Relaxed structures from a DFT study of these cases:
- Ag in place of one Rh atom in the top plane of the stepped Rh(211) surface
- Ag in place of one Rh atom 0.7 Å below the stepped Rh(211) surface
- Ag in place of one Rh atom 2.2 Å below the stepped Rh(211) surface
- Ag in place of one Rh atom 4.5 Å below the stepped Rh(211) surface

They can include metastable forms, forms that only their symmetry keeps from distorting, and reference structures, such as a clean host or a free molecule. Many lattices were held, and may come from another functional. Learned potentials proposed many of the starting structures, and made any amorphous part.

A slab (56 Rh atoms), relaxed in rev-vdW-DF2 with the first 16 atoms held:
56
Lattice="8.5123 0 0 -1.7025 8.3403 0 0 0 23.6" pbc="T T F"
Rh 4.256 1.738 5.5
Rh 5.959 3.823 5.5
Rh -0.851 5.908 5.5
Rh 0.851 7.993 5.5
Rh 6.81 1.39 6.277
Rh 0 3.475 6.277
Rh 1.702 5.56 6.277
Rh 3.405 7.645 6.277
Rh 0.851 1.042 7.054
Rh 2.554 3.128 7.054
Rh 4.256 5.213 7.054
Rh 5.959 7.298 7.054
Rh 3.405 0.695 7.831
Rh 5.107 2.78 7.831
Rh 6.81 4.865 7.831
Rh 0 6.95 7.831
Rh 5.977 0.333 8.583
Rh 7.68 2.418 8.583
Rh 0.87 4.503 8.583
Rh 2.572 6.588 8.583
Rh 1.713 2.077 9.38
Rh 3.416 4.162 9.38
Rh 5.118 6.247 9.38
Rh -1.692 8.332 9.38
Rh 4.266 1.73 10.14
Rh 5.968 3.815 10.14
Rh -0.842 5.9 10.14
Rh 0.861 7.985 10.14
Rh 6.814 1.387 10.911
Rh 0.004 3.472 10.91
Rh 1.707 5.557 10.91
Rh 3.409 7.642 10.911
Rh 0.852 1.042 11.699
Rh 2.554 3.127 11.699
Rh 4.256 5.212 11.699
Rh 5.959 7.297 11.699
Rh 3.397 0.702 12.448
Rh 5.099 2.787 12.448
Rh 6.801 4.872 12.448
Rh -0.008 6.957 12.448
Rh 5.972 0.337 13.222
Rh 7.675 2.422 13.222
Rh 0.865 4.507 13.222
Rh 2.567 6.592 13.222
Rh 1.713 2.076 14.064
Rh 3.416 4.161 14.064
Rh 5.118 6.246 14.064
Rh -1.692 8.331 14.064
Rh 4.259 1.735 14.738
Rh 5.961 3.82 14.738
Rh -0.849 5.905 14.738
Rh 0.854 7.99 14.738
Rh 6.775 1.418 15.457
Rh -0.035 3.503 15.457
Rh 1.667 5.588 15.457
Rh 3.37 7.673 15.456

A slab (1 Ag and 55 Rh atoms), relaxed in rev-vdW-DF2 with the first 16 atoms held:
56
Lattice="8.5123 0 0 -1.7025 8.3403 0 0 0 23.6" pbc="T T F"
Rh 4.256 1.738 5.5
Rh 5.959 3.823 5.5
Rh -0.851 5.908 5.5
Rh 0.851 7.993 5.5
Rh 6.81 1.39 6.277
Rh 0 3.475 6.277
Rh 1.702 5.56 6.277
Rh 3.405 7.645 6.277
Rh 0.851 1.042 7.054
Rh 2.554 3.128 7.054
Rh 4.256 5.213 7.054
Rh 5.959 7.298 7.054
Rh 3.405 0.695 7.831
Rh 5.107 2.78 7.831
Rh 6.81 4.865 7.831
Rh 0 6.95 7.831
Rh 5.979 0.335 8.578
Rh 7.678 2.415 8.578
Rh 0.867 4.503 8.586
Rh 2.571 6.59 8.586
Rh 1.715 2.076 9.375
Rh 3.416 4.161 9.375
Rh 5.119 6.245 9.375
Rh -1.693 8.333 9.379
Rh 4.267 1.731 10.14
Rh 5.967 3.813 10.14
Rh -0.847 5.899 10.138
Rh 0.86 7.99 10.138
Rh 6.812 1.388 10.916
Rh 0.003 3.47 10.9
Rh 1.699 5.563 10.907
Rh 3.411 7.644 10.9
Rh 0.85 1.047 11.694
Rh 2.554 3.131 11.692
Rh 4.253 5.212 11.692
Rh 5.954 7.298 11.694
Rh 3.401 0.707 12.447
Rh 6.797 4.866 12.447
Rh -0.009 6.958 12.438
Rh 5.105 2.782 12.467
Rh 5.977 0.335 13.238
Rh 7.677 2.417 13.238
Rh 0.855 4.506 13.203
Rh 2.566 6.601 13.203
Rh 1.707 2.083 14.047
Rh 5.11 6.251 14.047
Rh -1.674 8.317 14.015
Rh 3.42 4.158 14.067
Rh 4.234 1.733 14.732
Rh 5.959 3.845 14.732
Rh -0.86 5.91 14.728
Rh 0.848 8.001 14.727
Rh 1.656 5.598 15.438
Rh 0.022 3.562 15.456
Rh 3.324 7.606 15.456
Ag 6.845 1.361 15.738

A slab (1 Ag and 55 Rh atoms), relaxed in rev-vdW-DF2 with the first 16 atoms held:
56
Lattice="8.5123 0 0 -1.7025 8.3403 0 0 0 23.6" pbc="T T F"
Rh 4.256 1.738 5.5
Rh 5.959 3.823 5.5
Rh -0.851 5.908 5.5
Rh 0.851 7.993 5.5
Rh 6.81 1.39 6.277
Rh 0 3.475 6.277
Rh 1.702 5.56 6.277
Rh 3.405 7.645 6.277
Rh 0.851 1.042 7.054
Rh 2.554 3.128 7.054
Rh 4.256 5.213 7.054
Rh 5.959 7.298 7.054
Rh 3.405 0.695 7.831
Rh 5.107 2.78 7.831
Rh 6.81 4.865 7.831
Rh 0 6.95 7.831
Rh 5.974 0.335 8.582
Rh 7.68 2.416 8.575
Rh 0.869 4.503 8.577
Rh 2.574 6.587 8.575
Rh 1.714 2.075 9.375
Rh 3.417 4.161 9.375
Rh 5.117 6.249 9.373
Rh -1.694 8.333 9.373
Rh 5.967 3.817 10.135
Rh -0.849 5.906 10.146
Rh 0.859 7.986 10.135
Rh 4.263 1.732 10.151
Rh 6.81 1.385 10.902
Rh 0.002 3.472 10.898
Rh 1.705 5.559 10.898
Rh 3.41 7.646 10.902
Rh 0.853 1.038 11.687
Rh 2.555 3.127 11.698
Rh 4.261 5.212 11.687
Rh 5.959 7.297 11.698
Rh 6.798 4.867 12.438
Rh -0.004 6.961 12.438
Rh 3.409 0.707 12.478
Rh 5.097 2.773 12.478
Rh 5.953 0.352 13.224
Rh 7.67 2.412 13.211
Rh 0.859 4.511 13.209
Rh 2.576 6.598 13.211
Rh 1.673 2.079 14.014
Rh 3.405 4.2 14.014
Rh 5.128 6.237 14.059
Rh -1.681 8.324 14.059
Rh 6.001 3.839 14.73
Rh -0.845 5.903 14.737
Rh 0.844 7.948 14.73
Ag 4.149 1.825 15.141
Rh 6.826 1.38 15.451
Rh -0.021 3.497 15.455
Rh 1.677 5.576 15.455
Rh 3.418 7.632 15.451

A slab (1 Ag and 55 Rh atoms), relaxed in rev-vdW-DF2 with the first 16 atoms held:
56
Lattice="8.5123 0 0 -1.7025 8.3403 0 0 0 23.6" pbc="T T F"
Rh 4.256 1.738 5.5
Rh 5.959 3.823 5.5
Rh -0.851 5.908 5.5
Rh 0.851 7.993 5.5
Rh 6.81 1.39 6.277
Rh 0 3.475 6.277
Rh 1.702 5.56 6.277
Rh 3.405 7.645 6.277
Rh 0.851 1.042 7.054
Rh 2.554 3.128 7.054
Rh 4.256 5.213 7.054
Rh 5.959 7.298 7.054
Rh 3.405 0.695 7.831
Rh 5.107 2.78 7.831
Rh 6.81 4.865 7.831
Rh 0 6.95 7.831
Rh 5.976 0.333 8.579
Rh 7.68 2.423 8.574
Rh 0.868 4.504 8.577
Rh 2.567 6.586 8.574
Rh 1.714 2.078 9.381
Rh 3.415 4.16 9.381
Rh 5.119 6.247 9.374
Rh -1.692 8.331 9.374
Rh 5.962 3.82 10.142
Rh -0.839 5.897 10.14
Rh 0.855 7.99 10.142
Rh 4.269 1.727 10.155
Rh 6.837 1.412 10.869
Rh 0.006 3.477 10.906
Rh 1.702 5.554 10.906
Rh 3.389 7.614 10.869
Rh 0.836 1.042 11.703
Rh 2.554 3.127 11.704
Rh 4.254 5.228 11.703
Rh 5.988 7.274 11.678
Rh 3.367 0.706 12.456
Rh 5.089 2.815 12.456
Rh 6.801 4.875 12.455
Rh -0.011 6.957 12.455
Ag 5.984 0.327 13.196
Rh 7.697 2.45 13.234
Rh 0.866 4.505 13.23
Rh 2.544 6.564 13.234
Rh 0.045 0.001 14.108
Rh 1.723 2.077 14.08
Rh 3.417 4.152 14.08
Rh 5.116 6.211 14.108
Rh 5.964 3.814 14.743
Rh -0.852 5.908 14.742
Rh 0.86 7.989 14.743
Rh 4.264 1.731 14.771
Rh 6.816 1.44 15.492
Rh -0.024 3.502 15.474
Rh 1.671 5.578 15.474
Rh 3.357 7.629 15.492

A slab (1 Ag and 55 Rh atoms), relaxed in rev-vdW-DF2 with the first 16 atoms held:
56
Lattice="8.5123 0 0 -1.7025 8.3403 0 0 0 23.6" pbc="T T F"
Rh 4.256 1.738 5.5
Rh 5.959 3.823 5.5
Rh -0.851 5.908 5.5
Rh 0.851 7.993 5.5
Rh 6.81 1.39 6.277
Rh 0 3.475 6.277
Rh 1.702 5.56 6.277
Rh 3.405 7.645 6.277
Rh 0.851 1.042 7.054
Rh 2.554 3.128 7.054
Rh 4.256 5.213 7.054
Rh 5.959 7.298 7.054
Rh 3.405 0.695 7.831
Rh 5.107 2.78 7.831
Rh 6.81 4.865 7.831
Rh 0 6.95 7.831
Rh 5.97 0.318 8.554
Rh 7.692 2.427 8.554
Rh 0.871 4.504 8.582
Rh 2.571 6.586 8.582
Rh 1.702 2.076 9.387
Rh 3.416 4.161 9.38
Rh 5.117 6.257 9.387
Rh -1.671 8.314 9.365
Rh 4.232 1.735 10.138
Rh 5.957 3.847 10.138
Rh -0.842 5.901 10.146
Rh 0.86 7.986 10.146
Ag 6.815 1.386 10.919
Rh 0.036 3.507 10.915
Rh 1.71 5.555 10.917
Rh 3.381 7.604 10.915
Rh 0.887 1.039 11.726
Rh 2.559 3.126 11.712
Rh 4.259 5.208 11.712
Rh 5.969 7.264 11.726
Rh 3.414 0.701 12.461
Rh 5.08 2.803 12.494
Rh 6.806 4.855 12.461
Rh -0.004 6.953 12.46
Rh 0.875 4.506 13.235
Rh 2.57 6.582 13.235
Rh 5.963 0.323 13.275
Rh 7.686 2.433 13.275
Rh 1.726 2.067 14.082
Rh 3.416 4.161 14.081
Rh 5.129 6.236 14.082
Rh -1.685 8.326 14.071
Rh -0.839 5.902 14.75
Rh 0.859 7.982 14.75
Rh 4.26 1.731 14.77
Rh 5.966 3.82 14.77
Rh 6.781 1.414 15.479
Rh -0.02 3.507 15.476
Rh 1.678 5.58 15.481
Rh 3.37 7.659 15.476
